Relaxed structures: Ccce AuSn4(010) on I-4 Ni3P(110)

2 cells of AuSn4(010) on 3 of Ni3P(110), with [10-1] along [1-13]; the film is strained by −0.9% and −4.0% in the plane and +3.0% along its normal. The learned potential PET-MAD placed the film on the substrate, for up to three pairs of terminations. DFT then relaxed up to 6 Å on each side of the interface, with the rest of the substrate held and the rest of the film rigid, and the same atoms of each slab alone.

The interface (8 Au, 72 Ni, 24 P and 32 Sn atoms), relaxed in r2SCAN+rVV10:
136
Lattice="6.4754 6.2539 0 -6.4754 6.2539 0 0 0 38.4" pbc="T T F"
Ni 0.021 2.955 7.721
Ni -5.281 5.364 7.677
Ni -0.964 5.364 7.677
Ni 3.353 5.364 7.677
Ni -2.138 9.209 7.721
Ni 2.179 9.209 7.721
P -3.13 4.735 7.849
P 1.187 4.735 7.849
P -0.972 10.989 7.849
Ni -3.214 6.916 7.958
Ni 1.103 6.916 7.958
Ni 5.42 6.916 7.958
P 1.118 1.2 8.272
P -1.04 7.455 8.272
P 3.276 7.455 8.272
Ni -2.061 3.033 8.752
Ni 2.256 3.033 8.752
Ni 0.097 9.287 8.752
Ni -2.15 5.585 9.745
Ni 2.167 5.586 9.745
Ni 0.008 11.839 9.745
Ni -4.333 4.324 9.805
Ni -0.016 4.324 9.805
Ni 4.301 4.324 9.805
Ni -0.011 1.933 10.108
Ni -2.169 8.187 10.108
Ni 2.148 8.187 10.108
Ni -4.331 6.961 10.236
Ni -0.014 6.961 10.236
Ni 4.303 6.961 10.236
Ni -2.116 3.341 11.137
Ni 2.201 3.341 11.137
Ni 0.042 9.594 11.137
P -3.323 5.221 11.469
P 0.994 5.221 11.469
P 5.311 5.221 11.469
P 1.157 1.642 11.999
Ni -5.475 5.622 12.046
Ni -1.158 5.622 12.046
Ni 3.159 5.622 12.046
P -1.001 7.896 11.999
P 3.316 7.896 11.999
Ni -0.979 1.045 12.424
Ni -0.021 3.453 12.365
Ni -3.137 7.299 12.424
Ni 1.18 7.299 12.424
Ni -2.18 9.707 12.365
Ni 2.137 9.707 12.365
Ni -2.164 2.832 13.739
Ni 2.148 2.837 13.742
Ni -3.143 5.222 13.732
Ni 1.186 5.22 13.735
Ni -0.015 9.085 13.746
Ni -0.994 11.482 13.749
P -0.993 4.638 14.131
Ni -5.491 6.932 14.101
Ni -1.168 6.922 14.106
Ni 3.174 6.913 14.104
P 1.154 10.894 14.142
P 3.321 4.638 14.171
P -3.307 7.321 14.672
P 1.022 7.322 14.668
P 5.32 7.333 14.688
Ni -2.116 9.197 15.037
Ni 2.21 9.198 15.014
Ni 0.036 2.957 15.053
Ni -4.316 5.596 15.891
Ni 0.016 5.581 15.884
Ni 4.332 5.575 15.943
Ni -2.196 4.334 15.992
Ni -0.028 10.583 16.017
Ni 2.148 4.358 16.064
Ni -4.415 8.238 16.283
Ni -0.085 8.206 16.3
Ni 2.198 6.968 16.446
Ni 4.269 8.231 16.357
Ni -0.02 0.68 16.472
Ni -2.171 6.956 16.482
Ni -2.117 9.623 17.44
Ni 2.261 9.677 17.4
Ni 0.114 3.39 17.468
P -1.154 5.227 17.705
P 1.003 11.516 17.742
P 3.202 5.221 17.828
P -3.308 7.886 18.115
P 1.122 7.919 18.082
P -1.045 1.655 18.191
Ni 1.075 5.75 18.268
Ni -3.3 5.704 18.39
Ni 5.325 5.734 18.462
Ni 1.079 1.051 18.605
Ni 0.052 9.715 18.566
Ni -2.104 3.454 18.658
Ni -1.046 7.247 18.684
Ni 3.255 7.293 18.719
Ni 2.201 3.466 18.782
Au -0.164 4.562 20.145
Sn 2.278 9.954 20.128
Sn -1.902 9.201 20.194
Sn 0.983 7.012 20.838
Sn -2.408 6.259 20.944
Sn 4.091 6.235 21.014
Au -0.076 10.997 21.069
Sn -5.414 7.223 21.174
Sn -1.644 2.8 21.468
Sn 2.093 3.938 21.494
Sn 0.272 10.507 23.843
Sn -2.998 3.205 24.122
Sn -1.942 6.398 24.068
Sn 1.235 7.352 24.068
Sn -2.856 9.501 24.134
Sn 0.381 4.209 24.179
Sn 4.468 6.401 24.174
Sn -5.119 7.326 24.204
Au -0.769 2.155 25.822
Au -4.009 5.282 25.813
Au 2.466 5.282 25.813
Au -0.769 8.409 25.822
Sn 1.371 3.182 27.446
Sn -1.878 4.24 27.402
Sn -6.138 6.324 27.394
Sn 0.338 6.324 27.394
Sn 1.371 9.436 27.446
Sn -1.878 10.494 27.402
Sn -2.906 7.377 27.452
Sn 3.569 7.377 27.452
Sn 0.494 3.717 30.229
Sn -2.024 6.848 30.239
Sn 4.451 6.848 30.239
Sn 0.494 9.971 30.229
Sn -2.303 4.045 30.299
Sn 4.172 4.045 30.299
Sn -5.703 6.52 30.287
Sn 0.773 6.52 30.287
Au -4.005 8.411 30.889
Au 2.471 8.411 30.889

The strained slab of Ccce AuSn4(010) alone (8 Au and 32 Sn atoms), relaxed in r2SCAN+rVV10:
40
Lattice="6.4754 6.2539 0 -6.4754 6.2539 0 0 0 24" pbc="T T F"
Au -0.89 5.265 6.949
Au -0.89 11.519 6.949
Sn -2.711 3.483 7.467
Sn -5.541 7.046 7.464
Sn 0.935 7.046 7.464
Sn -2.711 9.737 7.467
Sn 0.965 3.567 7.625
Sn -2.742 6.961 7.63
Sn 3.733 6.961 7.63
Sn 0.964 9.822 7.625
Sn -3.036 3.174 10.427
Sn 0.196 4.232 10.447
Sn -5.221 7.351 10.424
Sn 1.254 7.352 10.424
Sn -3.036 9.428 10.427
Sn 0.196 10.486 10.447
Sn -1.98 6.291 10.45
Sn 4.495 6.291 10.45
Au -0.891 2.135 12.009
Au -4.131 5.262 12.001
Au 2.344 5.262 12.001
Au -0.891 8.389 12.009
Sn 1.249 3.162 13.634
Sn -2.001 4.22 13.59
Sn -6.26 6.303 13.582
Sn 0.215 6.303 13.582
Sn -3.028 7.357 13.64
Sn 3.447 7.357 13.64
Sn 1.249 9.416 13.634
Sn -2.001 10.474 13.59
Sn 0.372 3.697 16.417
Sn -2.147 6.828 16.427
Sn 4.329 6.828 16.427
Sn 0.372 9.951 16.417
Sn -2.426 4.025 16.486
Sn 4.05 4.025 16.486
Sn -5.825 6.5 16.475
Sn 0.651 6.5 16.475
Au -4.127 8.39 17.077
Au 2.348 8.39 17.077
